Relaxed structures: P42/mnm RuO2(110) on Fm-3m CoSi2(110)

3 cells of RuO2(110) on 3 of CoSi2(110), with [1-10] along [1-1-2]; the film is strained by +2.9% and −1.5% in the plane and +0.5% along its normal. The learned potential PET-MAD placed the film on the substrate, for up to three pairs of terminations. DFT then relaxed up to 6 Å on each side of the interface, with the rest of the substrate held and the rest of the film rigid, and the same atoms of each slab alone.

The interface (21 Co, 48 O, 24 Ru and 42 Si atoms), relaxed in r2SCAN+rVV10:
135
Lattice="3.7533 5.3079 0 -7.5065 5.3079 0 0 0 38.4" pbc="T T F"
Co -0.004 0.003 6.968
Si -5.633 4.032 7.032
Si -1.88 4.032 7.032
Si 1.873 4.032 7.032
Co -3.758 5.311 6.968
Co -0.005 5.311 6.968
Si -5.633 6.587 7.037
Si -1.879 6.587 7.037
Si 1.874 6.587 7.037
Si 0 1.322 8.811
Co -1.877 2.657 8.837
Co 1.876 2.657 8.837
Si -3.753 3.993 8.811
Si 0 3.993 8.811
Si -3.753 6.63 8.811
Si 0 6.63 8.811
Co -1.877 7.964 8.837
Si -3.753 9.3 8.811
Co -0.002 0.001 10.678
Si -1.877 1.327 10.711
Si -5.63 3.986 10.713
Si -1.877 3.987 10.713
Si 1.876 3.987 10.713
Co -3.755 5.309 10.678
Co -0.002 5.309 10.678
Si -5.63 6.635 10.711
Si -1.877 6.635 10.711
Si 0 1.327 12.562
Co -1.877 2.654 12.562
Co 1.877 2.654 12.562
Si -3.753 3.981 12.562
Si 0 3.981 12.562
Si -3.753 6.635 12.562
Si 0 6.635 12.562
Co -1.877 7.962 12.562
Si -3.753 9.289 12.562
Si -1.878 3.99 14.424
Co -3.745 5.33 14.447
Co 0.001 5.308 14.431
Si 1.88 6.625 14.423
Co -3.759 10.593 14.447
Si -5.617 3.989 14.451
Si 1.87 3.959 14.459
Si -5.64 6.627 14.451
Si -1.867 6.656 14.458
Si -0.035 1.27 16.334
Co -1.874 2.653 16.265
Si -3.712 4.035 16.333
Si -0.002 3.978 16.31
Si 0.007 6.636 16.311
Si -3.69 6.661 16.315
Si -3.812 9.26 16.314
Co 1.825 2.604 16.357
Co -1.82 8.01 16.356
Si -5.604 3.998 18.132
Si -1.785 3.998 18.091
Si -5.648 6.614 18.133
Si 1.792 6.614 18.089
Si 1.87 3.959 18.202
Co 0.004 5.306 18.16
Co -3.692 5.404 18.195
Si -1.863 6.652 18.2
Co -3.808 10.515 18.195
O -1.872 2.65 19.251
O -4.541 4.209 19.465
O -6.71 6.398 19.466
Ru 2.512 3.598 20.611
Ru 0.004 5.302 20.625
Ru -2.502 7.007 20.611
O -1.999 5.056 20.741
O 2.007 5.548 20.741
O -4.488 6.92 20.682
O -3.008 8.992 20.682
O 0.501 3.41 20.753
O -0.492 7.197 20.752
Ru -0.586 1.839 20.877
Ru -3.159 3.459 20.877
Ru -5.626 5.303 20.883
O 0.644 0.928 22.051
O -1.872 2.649 22.058
O -4.389 4.37 22.051
O 0.005 5.303 22.713
O -2.493 7.068 22.669
O -5.004 8.845 22.669
Ru 1.26 4.417 23.91
O -2.387 4.577 23.949
O 2.396 6.028 23.949
Ru -1.25 6.189 23.91
O -4.882 6.348 23.935
Ru -3.748 7.957 23.891
O -2.615 9.565 23.935
Ru -1.872 2.649 23.972
O 0.118 2.815 23.954
Ru -4.375 4.414 23.966
Ru -6.876 6.192 23.966
O -0.109 7.791 23.955
O 0.005 5.303 25.18
O -2.497 7.072 25.18
O -4.999 8.841 25.18
O -1.872 2.648 25.872
O -4.374 4.418 25.872
O -6.876 6.187 25.872
Ru -0.62 1.764 27.101
O 0.526 3.383 27.116
Ru -3.122 3.534 27.101
O -1.976 5.152 27.116
Ru -5.624 5.303 27.101
Ru 0.006 5.302 27.133
O 1.989 5.452 27.117
O -4.478 6.921 27.116
Ru -2.496 7.072 27.133
O -0.513 7.221 27.117
Ru -4.998 8.841 27.133
O -3.015 8.99 27.117
O -1.872 2.651 28.331
O -4.374 4.42 28.331
O -6.876 6.189 28.331
O 0.008 5.305 29.076
O -2.494 7.074 29.076
O -4.997 8.843 29.076
Ru -1.87 2.651 30.192
Ru -4.372 4.421 30.192
Ru -6.874 6.19 30.192
O 2.415 6.059 30.346
O -0.087 7.828 30.346
O -2.59 9.597 30.346
O 0.101 2.783 30.351
Ru 1.255 4.423 30.375
O -2.401 4.553 30.351
Ru -1.247 6.193 30.375
O -4.904 6.322 30.351
Ru -3.749 7.962 30.375
O 0.004 5.31 31.474
O -2.499 7.079 31.474
O -5.001 8.848 31.474

The strained slab of P42/mnm RuO2(110) alone (48 O and 24 Ru atoms), relaxed in r2SCAN+rVV10:
72
Lattice="3.7533 5.3079 0 -7.5065 5.3079 0 0 0 25.6" pbc="T T F"
O -1.869 2.644 6.863
O -4.372 4.414 6.862
O -6.874 6.183 6.862
Ru -0.616 1.763 7.95
O 0.541 3.399 8.003
Ru -3.118 3.533 7.95
O -1.961 5.168 8.003
Ru -5.62 5.302 7.95
O 1.98 5.434 8.005
O -4.463 6.938 8.003
O -0.522 7.203 8.005
O -3.024 8.972 8.005
Ru 0.01 5.301 8.155
Ru -2.493 7.071 8.155
Ru -4.995 8.84 8.155
O -1.868 2.646 9.278
O -4.37 4.415 9.278
O -6.873 6.184 9.278
O 0.008 5.299 10.005
O -2.494 7.068 10.005
O -4.996 8.838 10.005
Ru -1.869 2.645 11.191
O 0.118 2.801 11.211
Ru -4.371 4.414 11.191
Ru 1.259 4.414 11.234
O -2.384 4.57 11.211
O 2.4 6.027 11.21
Ru -6.873 6.183 11.191
Ru -1.243 6.183 11.234
O -4.886 6.34 11.211
O -0.103 7.797 11.21
Ru -3.745 7.953 11.234
O -2.605 9.566 11.21
O 0.008 5.299 12.455
O -2.494 7.068 12.455
O -4.996 8.837 12.455
O -1.869 2.645 13.146
O -4.371 4.414 13.146
O -6.873 6.183 13.146
Ru -0.617 1.761 14.375
O 0.529 3.379 14.391
Ru -3.119 3.53 14.375
O -1.973 5.148 14.391
Ru -5.621 5.299 14.375
Ru 0.01 5.298 14.408
O 1.993 5.448 14.391
O -4.475 6.918 14.391
Ru -2.493 7.068 14.408
O -0.51 7.217 14.391
Ru -4.995 8.837 14.408
O -3.012 8.986 14.391
O -1.868 2.647 15.605
O -4.371 4.416 15.605
O -6.873 6.186 15.605
O 0.011 5.301 16.35
O -2.491 7.07 16.35
O -4.993 8.839 16.35
Ru -1.867 2.648 17.467
Ru -4.369 4.417 17.467
Ru -6.871 6.186 17.467
O 0.104 2.779 17.625
Ru 1.259 4.42 17.65
O -2.398 4.549 17.625
O 2.418 6.055 17.621
Ru -1.244 6.189 17.65
O -4.9 6.318 17.625
O -0.084 7.824 17.621
Ru -3.746 7.958 17.65
O -2.586 9.594 17.621
O 0.007 5.306 18.749
O -2.495 7.075 18.749
O -4.997 8.845 18.749
